Relaxed structures from a DFT study of HCHO adsorbed on Rh(211)

They can include metastable forms and reference structures, such as a clean host or a free molecule. Learned potentials proposed many of the starting structures, and made any amorphous part.

A slab (CH2ORh72), relaxed in rev-vdW-DF2 with the first 36 atoms held:
76
Lattice="10.4379 0 0 -2.0876 10.227 0 0 0 25" pbc="T T F"
Rh 9.394 0.852 6
Rh 7.307 2.557 6
Rh 5.219 4.261 6
Rh 3.131 5.966 6
Rh 1.044 7.67 6
Rh -1.044 9.375 6
Rh 3.479 0 6.778
Rh 1.392 1.704 6.778
Rh -0.696 3.409 6.778
Rh 7.654 5.114 6.778
Rh 5.567 6.818 6.778
Rh 3.479 8.523 6.778
Rh 5.915 0.852 7.556
Rh 3.827 2.557 7.556
Rh 1.74 4.261 7.556
Rh -0.348 5.966 7.556
Rh 8.002 7.67 7.556
Rh 5.915 9.375 7.556
Rh 0 0 8.334
Rh 8.35 1.704 8.334
Rh 6.263 3.409 8.334
Rh 4.175 5.114 8.334
Rh 2.088 6.818 8.334
Rh 0 8.523 8.334
Rh 2.436 0.852 9.112
Rh 0.348 2.557 9.112
Rh 8.698 4.261 9.112
Rh 6.611 5.966 9.112
Rh 4.523 7.67 9.112
Rh 2.436 9.375 9.112
Rh 6.959 0 9.89
Rh 4.871 1.704 9.89
Rh 2.783 3.409 9.89
Rh 0.696 5.114 9.89
Rh -1.392 6.818 9.89
Rh 6.959 8.523 9.89
Rh 7.292 2.545 10.64
Rh 9.392 0.833 10.653
Rh 5.202 4.249 10.654
Rh 3.115 5.95 10.656
Rh 1.031 7.659 10.653
Rh -1.062 9.361 10.668
Rh 1.363 1.666 11.411
Rh 9.723 3.382 11.389
Rh 7.631 5.093 11.393
Rh 5.545 6.796 11.394
Rh 3.459 8.5 11.396
Rh 1.373 10.201 11.396
Rh 5.929 0.84 12.186
Rh 3.825 2.553 12.178
Rh 1.73 4.25 12.185
Rh -0.35 5.971 12.172
Rh 7.991 7.679 12.184
Rh 5.916 9.373 12.173
Rh 8.332 1.727 12.968
Rh 6.257 3.397 13.026
Rh 4.169 5.117 13.033
Rh 2.076 6.832 13.043
Rh -0.01 8.536 13.034
Rh 10.417 0.023 13.27
Rh 2.463 0.843 13.698
Rh 0.349 2.596 13.714
Rh 8.683 4.264 13.683
Rh 6.591 5.943 13.687
Rh 4.488 7.637 13.681
Rh 2.461 9.376 13.701
Rh 4.847 1.668 14.416
Rh 2.777 3.38 14.418
Rh 0.658 5.103 14.415
Rh 9.006 6.765 14.408
Rh 6.971 0.026 14.464
Rh 6.913 8.384 14.457
C 9.938 0.475 15.303
H 9.827 1.588 15.432
O 6.673 10.048 15.647
H 0.344 0.105 15.909

A slab (CH2ORh72), relaxed in rev-vdW-DF2 with the first 36 atoms held:
76
Lattice="10.4379 0 0 -2.0876 10.227 0 0 0 25" pbc="T T F"
Rh 9.394 0.852 6
Rh 7.307 2.557 6
Rh 5.219 4.261 6
Rh 3.131 5.966 6
Rh 1.044 7.67 6
Rh -1.044 9.375 6
Rh 3.479 0 6.778
Rh 1.392 1.704 6.778
Rh -0.696 3.409 6.778
Rh 7.654 5.114 6.778
Rh 5.567 6.818 6.778
Rh 3.479 8.523 6.778
Rh 5.915 0.852 7.556
Rh 3.827 2.557 7.556
Rh 1.74 4.261 7.556
Rh -0.348 5.966 7.556
Rh 8.002 7.67 7.556
Rh 5.915 9.375 7.556
Rh 0 0 8.334
Rh 8.35 1.704 8.334
Rh 6.263 3.409 8.334
Rh 4.175 5.114 8.334
Rh 2.088 6.818 8.334
Rh 0 8.523 8.334
Rh 2.436 0.852 9.112
Rh 0.348 2.557 9.112
Rh 8.698 4.261 9.112
Rh 6.611 5.966 9.112
Rh 4.523 7.67 9.112
Rh 2.436 9.375 9.112
Rh 6.959 0 9.89
Rh 4.871 1.704 9.89
Rh 2.783 3.409 9.89
Rh 0.696 5.114 9.89
Rh -1.392 6.818 9.89
Rh 6.959 8.523 9.89
Rh 9.384 0.833 10.653
Rh 7.297 2.545 10.651
Rh 5.202 4.248 10.655
Rh 3.119 5.95 10.654
Rh 1.031 7.657 10.656
Rh -1.057 9.36 10.655
Rh 1.378 1.681 11.394
Rh 9.725 3.384 11.398
Rh 7.636 5.094 11.394
Rh 5.546 6.8 11.394
Rh 3.458 8.5 11.397
Rh 1.375 10.204 11.401
Rh 5.923 0.853 12.175
Rh 3.845 2.537 12.217
Rh 1.743 4.255 12.178
Rh -0.351 5.967 12.176
Rh 7.995 7.674 12.178
Rh 5.894 9.39 12.21
Rh 10.433 0 13.035
Rh 8.354 1.707 13.027
Rh 6.266 3.415 13.016
Rh 4.174 5.117 13.039
Rh 2.083 6.809 13.036
Rh -0.003 8.522 13.044
Rh 2.404 0.839 13.696
Rh 0.342 2.548 13.694
Rh 8.69 4.26 13.691
Rh 6.604 5.957 13.69
Rh 4.511 7.652 13.691
Rh 2.415 9.342 13.685
Rh 2.733 3.377 14.417
Rh 0.658 5.07 14.412
Rh 9.004 6.779 14.416
Rh 6.926 8.476 14.414
Rh 4.826 1.715 14.465
Rh 4.88 10.168 14.457
H 6.802 2.801 15.949
O 5.949 0.887 16.095
C 5.899 2.221 16.189
H 5.239 2.612 16.978

A slab (CH2ORh72), relaxed in rev-vdW-DF2 with the first 36 atoms held:
76
Lattice="10.4379 0 0 -2.0876 10.227 0 0 0 25" pbc="T T F"
Rh 9.394 0.852 6
Rh 7.307 2.557 6
Rh 5.219 4.261 6
Rh 3.131 5.966 6
Rh 1.044 7.67 6
Rh -1.044 9.375 6
Rh 3.479 0 6.778
Rh 1.392 1.704 6.778
Rh -0.696 3.409 6.778
Rh 7.654 5.114 6.778
Rh 5.567 6.818 6.778
Rh 3.479 8.523 6.778
Rh 5.915 0.852 7.556
Rh 3.827 2.557 7.556
Rh 1.74 4.261 7.556
Rh -0.348 5.966 7.556
Rh 8.002 7.67 7.556
Rh 5.915 9.375 7.556
Rh 0 0 8.334
Rh 8.35 1.704 8.334
Rh 6.263 3.409 8.334
Rh 4.175 5.114 8.334
Rh 2.088 6.818 8.334
Rh 0 8.523 8.334
Rh 2.436 0.852 9.112
Rh 0.348 2.557 9.112
Rh 8.698 4.261 9.112
Rh 6.611 5.966 9.112
Rh 4.523 7.67 9.112
Rh 2.436 9.375 9.112
Rh 6.959 0 9.89
Rh 4.871 1.704 9.89
Rh 2.783 3.409 9.89
Rh 0.696 5.114 9.89
Rh -1.392 6.818 9.89
Rh 6.959 8.523 9.89
Rh 9.382 0.84 10.652
Rh 7.294 2.545 10.657
Rh 5.207 4.248 10.657
Rh 3.12 5.952 10.658
Rh 1.033 7.655 10.656
Rh -1.056 9.354 10.657
Rh 1.371 1.677 11.397
Rh 9.721 3.387 11.395
Rh 7.631 5.096 11.399
Rh 5.548 6.796 11.396
Rh 3.461 8.503 11.399
Rh 1.374 10.201 11.397
Rh 5.917 0.855 12.177
Rh 3.827 2.551 12.178
Rh 1.739 4.26 12.175
Rh -0.356 5.966 12.178
Rh 7.989 7.682 12.208
Rh 5.919 9.38 12.173
Rh 8.345 1.699 13.037
Rh 6.261 3.404 13.04
Rh 4.177 5.113 13.043
Rh 2.089 6.818 13.042
Rh -0.004 8.52 13.037
Rh 8.348 10.225 13.022
Rh 2.427 0.843 13.694
Rh 0.341 2.549 13.689
Rh 8.689 4.244 13.692
Rh 6.612 5.964 13.699
Rh 4.508 7.652 13.692
Rh 2.417 9.367 13.701
Rh 4.829 1.668 14.414
Rh 2.745 3.365 14.413
Rh 0.664 5.066 14.413
Rh 9.037 6.755 14.417
Rh 6.92 8.481 14.482
Rh 4.836 10.157 14.46
O 6.927 9.367 16.237
C 7.986 0 16.254
H 8.279 1.056 16.398
H 5.034 9.897 16.876

A slab (CH2ORh72), relaxed in rev-vdW-DF2 with the first 36 atoms held:
76
Lattice="10.4379 0 0 -2.0876 10.227 0 0 0 25" pbc="T T F"
Rh 9.394 0.852 6
Rh 7.307 2.557 6
Rh 5.219 4.261 6
Rh 3.131 5.966 6
Rh 1.044 7.67 6
Rh -1.044 9.375 6
Rh 3.479 0 6.778
Rh 1.392 1.704 6.778
Rh -0.696 3.409 6.778
Rh 7.654 5.114 6.778
Rh 5.567 6.818 6.778
Rh 3.479 8.523 6.778
Rh 5.915 0.852 7.556
Rh 3.827 2.557 7.556
Rh 1.74 4.261 7.556
Rh -0.348 5.966 7.556
Rh 8.002 7.67 7.556
Rh 5.915 9.375 7.556
Rh 0 0 8.334
Rh 8.35 1.704 8.334
Rh 6.263 3.409 8.334
Rh 4.175 5.114 8.334
Rh 2.088 6.818 8.334
Rh 0 8.523 8.334
Rh 2.436 0.852 9.112
Rh 0.348 2.557 9.112
Rh 8.698 4.261 9.112
Rh 6.611 5.966 9.112
Rh 4.523 7.67 9.112
Rh 2.436 9.375 9.112
Rh 6.959 0 9.89
Rh 4.871 1.704 9.89
Rh 2.783 3.409 9.89
Rh 0.696 5.114 9.89
Rh -1.392 6.818 9.89
Rh 6.959 8.523 9.89
Rh 9.377 0.84 10.66
Rh 7.293 2.541 10.656
Rh 5.207 4.248 10.655
Rh 3.118 5.952 10.656
Rh 1.032 7.651 10.653
Rh -1.054 9.364 10.652
Rh 1.377 1.691 11.39
Rh 9.719 3.391 11.396
Rh 7.632 5.094 11.398
Rh 5.549 6.797 11.396
Rh 3.464 8.497 11.399
Rh 1.374 10.203 11.396
Rh 5.92 0.846 12.181
Rh 3.826 2.56 12.178
Rh 1.732 4.267 12.178
Rh -0.372 5.98 12.213
Rh 8.005 7.671 12.179
Rh 5.932 9.353 12.215
Rh 0.012 0.01 13.011
Rh 8.349 1.702 13.043
Rh 6.26 3.408 13.04
Rh 4.173 5.115 13.043
Rh 2.077 6.817 13.035
Rh -0.001 8.527 13.025
Rh 2.431 0.851 13.692
Rh 0.342 2.545 13.69
Rh 8.685 4.245 13.694
Rh 6.596 5.944 13.683
Rh 4.496 7.657 13.689
Rh 2.42 9.37 13.693
Rh 4.837 1.663 14.413
Rh 2.741 3.373 14.415
Rh 0.66 5.062 14.416
Rh 4.812 10.188 14.418
Rh -1.374 6.758 14.464
Rh 6.9 8.53 14.484
O 8.24 7.923 16.037
C 6.965 7.761 16.427
H 6.571 6.737 16.5
H 6.611 8.49 17.171

A slab (CH2ORh72), relaxed in rev-vdW-DF2 with the first 36 atoms held:
76
Lattice="10.4379 0 0 -2.0876 10.227 0 0 0 25" pbc="T T F"
Rh 9.394 0.852 6
Rh 7.307 2.557 6
Rh 5.219 4.261 6
Rh 3.131 5.966 6
Rh 1.044 7.67 6
Rh -1.044 9.375 6
Rh 3.479 0 6.778
Rh 1.392 1.704 6.778
Rh -0.696 3.409 6.778
Rh 7.654 5.114 6.778
Rh 5.567 6.818 6.778
Rh 3.479 8.523 6.778
Rh 5.915 0.852 7.556
Rh 3.827 2.557 7.556
Rh 1.74 4.261 7.556
Rh -0.348 5.966 7.556
Rh 8.002 7.67 7.556
Rh 5.915 9.375 7.556
Rh 0 0 8.334
Rh 8.35 1.704 8.334
Rh 6.263 3.409 8.334
Rh 4.175 5.114 8.334
Rh 2.088 6.818 8.334
Rh 0 8.523 8.334
Rh 2.436 0.852 9.112
Rh 0.348 2.557 9.112
Rh 8.698 4.261 9.112
Rh 6.611 5.966 9.112
Rh 4.523 7.67 9.112
Rh 2.436 9.375 9.112
Rh 6.959 0 9.89
Rh 4.871 1.704 9.89
Rh 2.783 3.409 9.89
Rh 0.696 5.114 9.89
Rh -1.392 6.818 9.89
Rh 6.959 8.523 9.89
Rh 9.386 0.842 10.659
Rh 7.297 2.542 10.66
Rh 5.21 4.245 10.658
Rh 3.125 5.958 10.65
Rh 1.03 7.659 10.658
Rh -1.056 9.363 10.66
Rh 1.37 1.687 11.407
Rh 9.729 3.384 11.407
Rh 7.644 5.087 11.394
Rh 5.55 6.795 11.397
Rh 3.461 8.501 11.397
Rh 1.368 10.212 11.394
Rh 5.907 0.857 12.179
Rh 3.806 2.571 12.202
Rh 1.74 4.262 12.165
Rh -0.329 5.947 12.202
Rh 8.008 7.663 12.179
Rh 5.914 9.374 12.179
Rh 8.347 1.701 13.045
Rh 6.257 3.41 13.037
Rh 4.175 5.116 13.032
Rh 2.09 6.818 13.032
Rh 0.003 8.517 13.037
Rh 8.348 10.222 13.045
Rh 2.438 0.827 13.686
Rh 8.673 4.258 13.686
Rh 6.602 5.962 13.695
Rh 4.518 7.663 13.697
Rh 2.434 9.365 13.695
Rh 0.308 2.507 13.788
Rh 4.84 1.662 14.414
Rh 2.762 3.376 14.45
Rh 9.011 6.779 14.414
Rh 6.924 8.478 14.416
Rh 4.834 10.184 14.416
Rh 0.668 5.085 14.45
C 0.487 2.725 15.87
O 1.366 3.8 15.98
H 0.915 1.791 16.269
H -0.513 2.957 16.27
